Relaxed crystal structures

LiMn2HF4 (I41/amd), relaxed in r2SCAN+U:
{"group": "I4_1/amd", "origin": 2, "cell": {"a": 5.861, "c": 12.465}, "sites": [["Li", "4b", 0, 0.25, 0.375], ["Mn", "8c", 0, 0, 0], ["H", "4a", 0, 0.75, 0.125], ["F", "16h", 0, 0.5233, 0.3037]]}

Mn3Fe2O2F8 (P42/mnm), relaxed in r2SCAN+U:
{"group": "P4_2/mnm", "cell": {"a": 4.76, "c": 16.085}, "sites": [["Mn", "2a", 0, 0, 0], ["Mn", "4e", 0, 0, 0.2027], ["Fe", "4e", 0, 0, 0.4141], ["O", "4f", 0.3039, 0.3039, 0], ["F", "8j", 0.3106, 0.3106, 0.1919], ["F", "8j", 0.2933, 0.2933, 0.3955]]}

Mn3Fe2O2F8 (P-421m), relaxed in r2SCAN+U:
{"group": "P-42_1m", "cell": {"a": 4.75, "c": 16.154}, "sites": [["Mn", "2c", 0, 0.5, 0.144], ["Mn", "2c", 0, 0.5, 0.346], ["Mn", "2c", 0, 0.5, 0.556], ["Fe", "2c", 0, 0.5, 0.7682], ["Fe", "2c", 0, 0.5, 0.9397], ["O", "4e", 0.3043, 0.8043, 0.1458], ["F", "4e", 0.311, 0.811, 0.3377], ["F", "4e", 0.3069, 0.8069, 0.5499], ["F", "4e", 0.2935, 0.7935, 0.7513], ["F", "4e", 0.298, 0.798, 0.9611]]}

Mn5H2F8 (P42/mnm), relaxed in r2SCAN+U:
{"group": "P4_2/mnm", "cell": {"a": 4.842, "c": 16.224}, "sites": [["Mn", "2a", 0, 0, 0], ["Mn", "4e", 0, 0, 0.2023], ["Mn", "4e", 0, 0, 0.4094], ["H", "4f", 0.3036, 0.3036, 0], ["F", "8j", 0.3059, 0.3059, 0.196], ["F", "8j", 0.3041, 0.3041, 0.4006]]}

Mn2HF3 (P-421m), relaxed in r2SCAN+U:
{"group": "P-42_1m", "cell": {"a": 4.829, "c": 12.905}, "sites": [["Mn", "2c", 0, 0.5, 0.184], ["Mn", "2c", 0, 0.5, 0.4395], ["Mn", "2c", 0, 0.5, 0.7002], ["Mn", "2c", 0, 0.5, 0.9259], ["H", "4e", 0.3043, 0.8043, 0.1865], ["F", "4e", 0.3061, 0.8061, 0.4322], ["F", "4e", 0.3043, 0.8043, 0.69], ["F", "4e", 0.3058, 0.8058, 0.942]]}

LiMn2F6 (P42nm), relaxed in r2SCAN+U:
{"group": "P4_2nm", "cell": {"a": 4.818, "c": 9.16}, "sites": [["Li", "2a", 0, 0, 0], ["Mn", "2a", 0, 0, 0.3211], ["Mn", "2a", 0, 0, 0.6621], ["F", "4c", 0.3138, 0.3138, 0.0069], ["F", "4c", 0.3137, 0.3137, 0.3151], ["F", "4c", 0.3034, 0.3034, 0.6536]]}

Mn3Fe2O2F8 (P21/c), relaxed in r2SCAN+U:
{"group": "P2_1/n", "cell": {"a": 4.77, "b": 4.804, "c": 16.016, "beta": 89.91}, "sites": [["Mn", "2a", 0, 0, 0], ["Mn", "4e", 0.0027, 0.9919, 0.3945], ["Fe", "4e", 0.0427, 0.0295, 0.2078], ["O", "4e", 0.2992, 0.3162, 0.205], ["F", "4e", 0.7098, 0.7199, 0.2055], ["F", "4e", 0.2991, 0.3223, 0.3933], ["F", "4e", 0.6849, 0.6885, 0.3921], ["F", "4e", 0.3021, 0.3114, -0.0024]]}

Mn3Fe2O2F8 (P21), relaxed in r2SCAN+U:
{"group": "P2_1", "cell": {"a": 4.764, "b": 4.801, "c": 16.106, "beta": 89.87}, "sites": [["Fe", "2a", 0.3024, 0, 0.0492], ["Fe", "2a", 0.2851, 0.0107, 0.8644], ["Mn", "2a", 0.2539, 0.9789, 0.2368], ["Mn", "2a", 0.2503, -0.013, 0.4475], ["Mn", "2a", 0.2464, -0.0145, 0.6575], ["O", "2a", 0.5532, 0.3052, 0.0467], ["O", "2a", 0.5458, 0.2989, 0.8617], ["F", "2a", 0.9486, 0.695, 0.0462], ["F", "2a", 0.9585, 0.7018, 0.8631], ["F", "2a", 0.5541, 0.3061, 0.2358], ["F", "2a", 0.9394, 0.671, 0.2347], ["F", "2a", 0.5529, 0.297, 0.4471], ["F", "2a", 0.9509, 0.6731, 0.4473], ["F", "2a", 0.5499, 0.2957, 0.6562], ["F", "2a", 0.9467, 0.6718, 0.6586]]}
